Relaxed crystal structures

ZrSnO4 (Cmmm), relaxed in PBEsol:
{"group": "Cmmm", "cell": {"a": 6.866, "b": 6.801, "c": 3.211}, "sites": [["Zr", "2a", 0, 0, 0], ["Sn", "2c", 0.5, 0, 0.5], ["O", "4g", 0.3066, 0, 0], ["O", "4j", 0, 0.1954, 0.5]]}

ZrSnO4 (I41md), relaxed in r2SCAN:
{"group": "I4_1md", "cell": {"a": 6.807, "c": 6.483}, "sites": [["Zr", "4a", 0, 0, 0], ["Sn", "4a", 0, 0, 0.5034], ["O", "8b", 0, 0.3057, 0.9979], ["O", "8b", 0, 0.3049, 0.5058]]}

ZrSnO4 (Pmn21), relaxed in r2SCAN:
{"group": "Pmn2_1", "cell": {"a": 3.227, "b": 9.638, "c": 4.819}, "sites": [["Zr", "2a", 0, 0.1277, 0], ["Sn", "2a", 0, 0.6219, 0.0022], ["O", "2a", 0, 0.2813, 0.3098], ["O", "2a", 0, 0.9695, 0.694], ["O", "2a", 0, 0.774, 0.3012], ["O", "2a", 0, 0.4747, 0.6937]]}

ZrSnO4 (Pmmm), relaxed in r2SCAN:
{"group": "Pmmm", "cell": {"a": 6.818, "b": 6.829, "c": 3.224}, "sites": [["Zr", "1a", 0, 0, 0], ["Zr", "1d", 0.5, 0, 0.5], ["Sn", "1f", 0.5, 0.5, 0], ["Sn", "1g", 0, 0.5, 0.5], ["O", "2i", 0.3061, 0, 0], ["O", "2p", 0.5, 0.3082, 0.5], ["O", "2k", 0.1942, 0.5, 0], ["O", "2n", 0, 0.1971, 0.5]]}

ZrSnO4 (Pmn21), relaxed in r2SCAN:
{"group": "Pmn2_1", "cell": {"a": 3.221, "b": 28.964, "c": 4.827}, "sites": [["Zr", "2a", 0, 0.0425, -0.0077], ["Zr", "2a", 0, 0.2093, 0], ["Zr", "2a", 0, 0.3761, 0.0098], ["Sn", "2a", 0, 0.5406, 0.0141], ["Sn", "2a", 0, 0.7073, 0.0051], ["Sn", "2a", 0, 0.8741, -0.0047], ["O", "2a", 0, 0.0938, 0.3001], ["O", "2a", 0, 0.9899, 0.6859], ["O", "2a", 0, 0.2606, 0.3108], ["O", "2a", 0, 0.1581, 0.6889], ["O", "2a", 0, 0.4273, 0.3222], ["O", "2a", 0, 0.3248, 0.6996], ["O", "2a", 0, 0.5912, 0.3154], ["O", "2a", 0, 0.4914, 0.7067], ["O", "2a", 0, 0.7579, 0.3057], ["O", "2a", 0, 0.6567, 0.7047], ["O", "2a", 0, 0.9248, 0.293], ["O", "2a", 0, 0.8236, 0.6943]]}

ZrSnO4 (Cmmm), relaxed in r2SCAN:
{"group": "Cmmm", "cell": {"a": 6.84, "b": 20.417, "c": 3.223}, "sites": [["Sn", "2a", 0, 0, 0], ["Zr", "4i", 0, 0.3319, 0], ["Zr", "2c", 0.5, 0, 0.5], ["Sn", "4j", 0, 0.1651, 0.5], ["O", "4g", 0.3032, 0, 0], ["O", "8p", 0.3076, 0.335, 0], ["O", "4j", 0, 0.064, 0.5], ["O", "4j", 0, 0.2659, 0.5], ["O", "4j", 0, 0.3968, 0.5]]}
